Relaxed structures from a DFT study of CF2 adsorbed on Cu(111)

They can include metastable forms and reference structures, such as a clean host or a free molecule. Learned potentials proposed many of the starting structures, and made any amorphous part.

A slab (CCu64F2), relaxed in rev-vdW-DF2 with the first 32 atoms held:
67
Lattice="10.2041 0 0 -5.102 8.837 0 0 0 22.5" pbc="T T F"
Cu 1.276 0.736 6
Cu 3.826 0.736 6
Cu 6.378 0.736 6
Cu 8.929 0.736 6
Cu 0 2.946 6
Cu 2.551 2.946 6
Cu 5.102 2.946 6
Cu 7.653 2.946 6
Cu -1.276 5.155 6
Cu 1.275 5.155 6
Cu 3.826 5.155 6
Cu 6.378 5.155 6
Cu -2.551 7.364 6
Cu 0 7.364 6
Cu 2.551 7.364 6
Cu 5.102 7.364 6
Cu 0 0 8.083
Cu 2.551 0 8.083
Cu 5.102 0 8.083
Cu 7.653 0 8.083
Cu -1.276 2.209 8.083
Cu 1.275 2.209 8.083
Cu 3.826 2.209 8.083
Cu 6.378 2.209 8.083
Cu -2.551 4.418 8.083
Cu 0 4.418 8.083
Cu 2.551 4.418 8.083
Cu 5.102 4.418 8.083
Cu -3.827 6.628 8.083
Cu -1.276 6.628 8.083
Cu 1.276 6.628 8.083
Cu 3.826 6.628 8.083
Cu -0.035 1.496 10.146
Cu 2.521 1.497 10.149
Cu 5.074 1.492 10.147
Cu 7.622 1.484 10.134
Cu 1.244 3.704 10.147
Cu 3.799 3.704 10.148
Cu -3.863 8.121 10.14
Cu -1.299 8.12 10.144
Cu 1.245 8.11 10.142
Cu 3.794 8.109 10.143
Cu -1.313 3.717 10.162
Cu 6.351 3.714 10.162
Cu -2.583 5.91 10.154
Cu -0.058 5.9 10.18
Cu 2.52 5.905 10.154
Cu 5.098 5.898 10.177
Cu 6.337 0.741 12.206
Cu 8.896 0.741 12.203
Cu 1.231 0.781 12.209
Cu 3.794 0.782 12.211
Cu 7.614 2.893 12.16
Cu -0.033 2.968 12.201
Cu 2.513 2.979 12.214
Cu 5.059 2.965 12.203
Cu 1.23 5.178 12.22
Cu 3.796 5.178 12.22
Cu -0.033 7.398 12.206
Cu 2.514 7.379 12.212
Cu 5.063 7.393 12.203
Cu -2.586 7.466 12.159
Cu -1.328 5.191 12.333
Cu 6.353 5.172 12.334
C -2.591 5.165 13.901
F 7.637 4.092 14.723
F -2.61 6.234 14.73

A slab (CCu64F2), relaxed in rev-vdW-DF2 with the first 32 atoms held:
67
Lattice="10.2041 0 0 -5.102 8.837 0 0 0 22.5" pbc="T T F"
Cu 1.276 0.736 6
Cu 3.826 0.736 6
Cu 6.378 0.736 6
Cu 8.929 0.736 6
Cu 0 2.946 6
Cu 2.551 2.946 6
Cu 5.102 2.946 6
Cu 7.653 2.946 6
Cu -1.276 5.155 6
Cu 1.275 5.155 6
Cu 3.826 5.155 6
Cu 6.378 5.155 6
Cu -2.551 7.364 6
Cu 0 7.364 6
Cu 2.551 7.364 6
Cu 5.102 7.364 6
Cu 0 0 8.083
Cu 2.551 0 8.083
Cu 5.102 0 8.083
Cu 7.653 0 8.083
Cu -1.276 2.209 8.083
Cu 1.275 2.209 8.083
Cu 3.826 2.209 8.083
Cu 6.378 2.209 8.083
Cu -2.551 4.418 8.083
Cu 0 4.418 8.083
Cu 2.551 4.418 8.083
Cu 5.102 4.418 8.083
Cu -3.827 6.628 8.083
Cu -1.276 6.628 8.083
Cu 1.276 6.628 8.083
Cu 3.826 6.628 8.083
Cu 5.067 1.495 10.144
Cu 7.624 1.492 10.144
Cu -1.313 3.7 10.138
Cu 1.247 3.698 10.149
Cu 3.794 3.701 10.145
Cu 6.341 3.701 10.143
Cu -2.587 5.907 10.137
Cu -0.033 5.91 10.148
Cu 5.069 5.913 10.146
Cu -1.309 8.123 10.146
Cu 1.245 8.12 10.149
Cu 3.797 8.12 10.148
Cu -0.016 1.482 10.172
Cu 2.498 1.483 10.175
Cu 2.52 5.91 10.152
Cu -3.861 8.138 10.17
Cu 3.807 0.761 12.199
Cu 6.337 0.761 12.209
Cu 8.866 0.755 12.2
Cu -0.059 3.006 12.176
Cu 2.518 2.986 12.204
Cu 5.065 2.973 12.208
Cu 7.607 2.971 12.201
Cu -1.317 5.178 12.207
Cu 1.237 5.184 12.211
Cu 3.785 5.179 12.212
Cu 6.334 5.176 12.204
Cu -2.569 7.354 12.174
Cu -0.034 7.386 12.208
Cu 2.505 7.385 12.211
Cu 5.049 7.375 12.204
Cu 1.237 0.76 12.337
C 1.225 0.75 14.211
F 0.617 1.615 15.008
F -3.281 8.713 15.007

A slab (CCu64F2), relaxed in rev-vdW-DF2 with the first 32 atoms held:
67
Lattice="10.2041 0 0 -5.102 8.837 0 0 0 22.5" pbc="T T F"
Cu 1.276 0.736 6
Cu 3.826 0.736 6
Cu 6.378 0.736 6
Cu 8.929 0.736 6
Cu 0 2.946 6
Cu 2.551 2.946 6
Cu 5.102 2.946 6
Cu 7.653 2.946 6
Cu -1.276 5.155 6
Cu 1.275 5.155 6
Cu 3.826 5.155 6
Cu 6.378 5.155 6
Cu -2.551 7.364 6
Cu 0 7.364 6
Cu 2.551 7.364 6
Cu 5.102 7.364 6
Cu 0 0 8.083
Cu 2.551 0 8.083
Cu 5.102 0 8.083
Cu 7.653 0 8.083
Cu -1.276 2.209 8.083
Cu 1.275 2.209 8.083
Cu 3.826 2.209 8.083
Cu 6.378 2.209 8.083
Cu -2.551 4.418 8.083
Cu 0 4.418 8.083
Cu 2.551 4.418 8.083
Cu 5.102 4.418 8.083
Cu -3.827 6.628 8.083
Cu -1.276 6.628 8.083
Cu 1.276 6.628 8.083
Cu 3.826 6.628 8.083
Cu -0.036 1.488 10.137
Cu 2.518 1.491 10.148
Cu 7.62 1.495 10.146
Cu 1.242 3.705 10.146
Cu 3.796 3.702 10.149
Cu 6.348 3.701 10.148
Cu 2.516 5.914 10.145
Cu 5.073 5.911 10.144
Cu -3.864 8.119 10.138
Cu -1.304 8.116 10.149
Cu 1.243 8.119 10.145
Cu 3.79 8.12 10.143
Cu 5.071 1.492 10.152
Cu -1.31 3.719 10.171
Cu -2.567 5.901 10.172
Cu -0.053 5.902 10.175
Cu 1.234 0.76 12.207
Cu 3.788 0.765 12.211
Cu 6.337 0.761 12.212
Cu 8.885 0.757 12.204
Cu -0.019 2.936 12.175
Cu 2.517 2.967 12.208
Cu 5.056 2.966 12.211
Cu 7.6 2.956 12.204
Cu 1.256 5.18 12.199
Cu 3.786 5.18 12.209
Cu 6.315 5.174 12.201
Cu -2.61 7.424 12.176
Cu -0.033 7.404 12.204
Cu 2.514 7.391 12.208
Cu 5.056 7.39 12.201
Cu -1.314 5.178 12.337
C -1.307 5.184 14.211
F -0.713 4.309 15.008
F -1.897 6.062 15.007
